Relaxed point defects in Mg2SeS (R-3m)

Each is one defect in a periodic cell, named by the atoms that it adds and removes. Nearby atoms may have rearranged, and its site needn't be the most stable one. Unless it was free, the lattice is the bulk crystal's, which may come from another functional.

Mg in place of one Se atom (Mg25S12Se11, charge +3, atomic moments summing to 0.3 μB), loosely relaxed in r2SCAN+rVV10:
48
Lattice="-7.5277 2.1731 -6.1492 -1.8819 -7.6057 -6.1492 -9.4096 1.0865 6.1492" pbc="T T T"
S -9.379 -3.293 -9.202
Mg -5.657 -5.427 -7.781
Mg -9.386 -5.472 -7.708
Mg -11.312 -2.182 -7.66
Mg -7.467 -2.2 -7.737
Mg -2.984 -6.99 -6.608
Se -7.49 -4.387 -6.154
Se -9.323 -1.025 -6.182
Se -15.117 -4.369 -6.081
Se -11.292 -4.352 -6.116
Mg -9.356 -3.255 -4.621
Mg -5.731 -3.298 -4.566
Mg -13.158 -3.2 -4.596
Mg -11.242 0.045 -4.586
Mg -7.517 -6.519 -4.529
Mg -16.823 -3.226 -4.417
Mg -7.493 -0.128 -4.443
Mg -3.928 -6.395 -4.062
S -3.873 -2.287 -3.189
S -11.254 -2.032 -3.164
S -7.569 -2.215 -3.057
S -13.102 1.095 -3.096
S -9.344 1.113 -3.084
S -5.634 1.064 -3.105
S -9.395 -5.462 -3.038
S -5.751 -5.404 -2.975
S -14.965 -2.189 -3.041
S -13.016 -5.547 -2.912
Mg -2.049 -1.492 -1.953
Mg -11.027 -3.985 -1.905
Mg -14.922 2.098 -1.69
Mg -5.67 -1.128 -1.637
Mg -13.125 -1.046 -1.61
Mg -9.363 -1.04 -1.574
Mg -7.526 -4.344 -1.531
Mg -11.325 2.139 -1.516
Se -13.06 -3.427 -0.005
Se -9.406 -3.338 0.02
Se -5.619 -3.223 -0.001
Se -15.061 0.008 -0.018
Se -11.267 -0.034 0.035
Se -7.456 -0.031 0.011
Se -3.58 -0.017 -0.023
Mg -11.256 -2.249 1.551
Mg -7.467 -2.188 1.6
Mg -13.205 1.038 1.556
Mg -9.339 1.052 1.598
S -9.353 -1.121 3.08

Mg in place of one Se atom (Mg25S12Se11, charge +1, atomic moments summing to 0.3 μB), relaxed in r2SCAN+rVV10:
48
Lattice="-7.5277 2.1731 -6.1492 -1.8819 -7.6057 -6.1492 -9.4096 1.0865 6.1492" pbc="T T T"
S -9.415 -3.224 -9.162
Mg -9.419 -5.443 -7.72
Mg -5.603 -5.448 -7.734
Mg -11.284 -2.14 -7.726
Mg -7.515 -2.135 -7.732
Se -15.194 -4.341 -6.175
Se -11.307 -4.311 -6.168
Se -7.503 -4.34 -6.181
Se -9.333 -0.948 -6.162
Mg -7.483 -6.515 -4.615
Mg -5.661 -3.274 -4.598
Mg -13.204 -3.249 -4.609
Mg -9.376 -3.23 -4.617
Mg -11.259 0.017 -4.567
Mg -3.842 -6.467 -4.307
Mg -16.883 -3.233 -4.343
Mg -7.517 -0.096 -4.322
S -13.195 -5.409 -3.174
S -9.399 -5.431 -3.185
S -5.691 -5.43 -3.05
S -15.017 -2.155 -3.063
S -7.544 -2.216 -3.053
S -3.808 -2.204 -3.132
S -11.27 -2.135 -3.135
S -13.131 1.082 -3.13
S -9.417 1.076 -2.995
S -5.617 1.056 -3.018
Mg -11.285 -4.258 -1.861
Mg -1.95 -1.136 -1.885
Mg -14.983 2.13 -1.847
Mg -7.556 -4.365 -1.616
Mg -13.156 -1.081 -1.593
Mg -9.437 -1.121 -1.569
Mg -5.608 -1.102 -1.577
Mg -11.332 2.16 -1.568
Se -9.471 -3.391 -0.029
Se -13.133 -3.328 -0.019
Se -5.64 -3.26 -0.018
Se -11.307 -0.014 -0.005
Se -7.501 -0.039 -0.02
Se -3.596 -0.008 -0.013
Mg -0.064 -0.014 -0.019
Se -15.085 0.053 -0.019
Mg -11.294 -2.22 1.539
Mg -7.527 -2.21 1.543
Mg -13.21 1.1 1.539
Mg -9.391 1.092 1.532
S -9.395 -1.126 2.974

Mg in place of one Se atom (Mg25S12Se11, charge -1, atomic moments summing to 0.3 μB), relaxed in r2SCAN+rVV10:
48
Lattice="-7.5277 2.1731 -6.1492 -1.8819 -7.6057 -6.1492 -9.4096 1.0865 6.1492" pbc="T T T"
S -9.405 -3.17 -9.05
Mg -5.573 -5.46 -7.703
Mg -9.423 -5.447 -7.696
Mg -11.259 -2.113 -7.691
Mg -7.51 -2.104 -7.704
Se -15.19 -4.336 -6.203
Se -11.313 -4.308 -6.156
Se -7.495 -4.333 -6.174
Se -9.35 -0.968 -6.107
Mg -7.465 -6.52 -4.605
Mg -13.239 -3.257 -4.619
Mg -9.375 -3.212 -4.605
Mg -5.617 -3.248 -4.59
Mg -11.257 0.016 -4.511
Mg -3.682 -6.504 -4.359
Mg -7.469 0.06 -4.366
Mg -17.013 -3.309 -4.322
S -13.251 -5.389 -3.258
S -9.36 -5.407 -3.239
S -5.635 -5.431 -3.067
S -15.062 -2.182 -3.09
S -11.298 -2.179 -3.094
S -7.515 -2.171 -3.068
S -3.751 -2.171 -3.071
S -13.179 1.081 -3.094
S -5.562 1.038 -2.904
S -9.453 1.055 -2.923
Mg -11.342 -4.407 -1.802
Mg -1.799 -1.045 -1.84
Mg -15.136 2.153 -1.795
Mg -7.557 -4.366 -1.65
Mg -13.196 -1.103 -1.572
Mg -9.437 -1.14 -1.557
Mg -11.348 2.168 -1.556
Mg -5.574 -1.094 -1.545
Se -9.463 -3.385 -0.054
Mg -11.293 -6.515 -0.006
Se -13.17 -3.262 -0.006
Se -5.643 -3.261 -0.006
Se -15.053 -0.002 -0.006
Se -11.318 -0.019 0.012
Se -7.499 -0.046 -0.004
Se -3.622 -0.017 0.041
Mg -11.302 -2.248 1.542
Mg -7.554 -2.238 1.532
Mg -13.239 1.108 1.542
Mg -9.389 1.094 1.535
S -9.408 -1.182 2.891
